Relaxed surfaces of AlVO4 (P2/c)

Miller indices refer to the conventional cell with roughly a = 4.4 Å, b = 5.4 Å, c = 4.7 Å, beta = 90.5°. A slab's termination, or an adsorbate's site, needn't be the most stable one. Unless it was free, the lattice is the bulk crystal's, which may come from another functional.

A (11-1) slab (8 Al, 32 O and 8 V atoms), relaxed in r2SCAN:
48
Lattice="6.3949 0 0 -2.9521 6.2318 0 0 0 25.0858" pbc="T T F"
O -0.509 4.508 7.304
O 4.012 2.668 7.619
O 1.941 4.329 7.588
O 2.393 0.67 8.203
O 0.43 2.18 8.166
Al 2.266 2.559 8.209
V 0.933 5.487 8.316
V -1.052 3.333 8.364
Al 0.678 0.401 8.798
O 5.179 0.324 8.946
O -2.151 4.822 9.241
O 0.453 4.66 9.682
O 2.483 2.884 10.001
O 5.032 2.737 10.248
O 0.731 1.008 10.534
Al 5.282 1.015 10.893
V 3.887 4.135 10.923
O 3.443 0.641 11.091
O 2.506 5.289 11.21
V 2.118 1.775 11.384
Al 0.686 4.945 11.5
O -1.213 4.941 11.8
O 0.822 3.197 12.059
O 3.381 3.017 12.321
O 5.475 1.284 12.765
O 1.639 1.105 13.027
O 0.722 5.592 13.286
Al -1.177 5.589 13.586
V 0.344 2.527 13.702
O 3.398 5.245 13.876
O -0.981 3.661 13.995
V 4.969 0.167 14.163
Al 3.574 3.287 14.192
O 1.731 3.294 14.551
O 3.824 1.565 14.838
O -0.022 1.418 15.085
O -0.944 5.873 15.404
O 1.66 5.711 15.844
O 3.678 3.978 16.14
Al 1.783 3.901 16.288
V 3.514 0.969 16.722
V -1.423 5.047 16.77
Al 0.196 1.743 16.877
O 2.032 2.121 16.92
O 0.069 3.632 16.883
O 4.844 1.634 17.467
O -2.432 6.204 17.497
O 0.018 6.026 17.782

A (010) slab (4 Al, 16 O and 4 V atoms), relaxed in r2SCAN:
24
Lattice="4.346 0 0 -0.0021 4.6931 0 0 0 23.9789" pbc="T T F"
O 3.254 2.578 7.229
O 1.089 4.461 7.229
Al 2.172 1.173 7.815
V -0.002 3.52 8.199
O 3.355 0.275 8.704
O 0.99 2.071 8.704
O 3.342 2.658 9.921
O 1.001 4.382 9.921
V -0.001 1.173 10.3
Al 2.171 3.52 11.084
O 3.187 0.407 11.366
O 1.158 1.939 11.366
O 3.186 2.754 12.613
O 1.157 4.286 12.613
Al 2.172 1.173 12.895
V -0.002 3.52 13.679
O 3.343 0.311 14.058
O 1.002 2.035 14.058
O 3.354 2.622 15.274
O 0.989 4.418 15.274
V -0.001 1.173 15.78
Al 2.171 3.52 16.164
O 3.255 0.232 16.75
O 1.09 2.115 16.75

A (110) slab (8 Al, 32 O and 8 V atoms), relaxed in r2SCAN:
48
Lattice="4.6931 0 0 0.002 6.8957 0 0 0 27.3239" pbc="T T F"
O 1.481 1.565 6.992
O 0.983 4.892 6.971
V 1.038 3.206 7.598
Al 1.307 6.678 7.576
O 4.204 2.828 8.106
O 2.93 6.16 8.085
O 0.4 0.104 9.092
O 1.9 3.513 9.092
V 3.532 6.16 9.666
Al 3.485 2.797 9.801
O 2.704 1.127 9.922
O 4.289 4.589 9.93
O 2.016 5.767 10.634
O 0.402 2.299 10.671
Al 1.166 4.13 10.838
V 1.183 0.733 10.885
O 2.748 3.323 11.493
O 4.37 6.776 11.458
O 1.939 0.846 12.473
O 0.353 4.286 12.502
Al 3.52 0.039 13.102
V 3.519 3.411 13.092
O 4.284 1.844 13.286
O 2.687 5.285 13.291
O 2.006 3.028 14.032
O 0.41 6.469 14.038
Al 1.171 1.378 14.222
V 1.174 4.902 14.232
O 4.34 4.027 14.822
O 2.752 0.571 14.851
O 1.945 4.991 15.831
O 0.323 1.538 15.866
V 3.508 0.685 16.439
Al 3.527 4.183 16.486
O 2.677 2.546 16.69
O 4.292 6.015 16.653
O 1.987 0.29 17.402
O 0.404 3.724 17.394
Al 1.208 5.516 17.523
V 1.161 2.153 17.658
O 4.291 1.314 18.232
O 2.793 4.8 18.232
O 1.763 2.153 19.239
O 0.489 5.485 19.218
Al 3.386 1.635 19.748
V 3.655 5.107 19.726
O 3.213 6.749 20.332
O 3.71 3.421 20.353
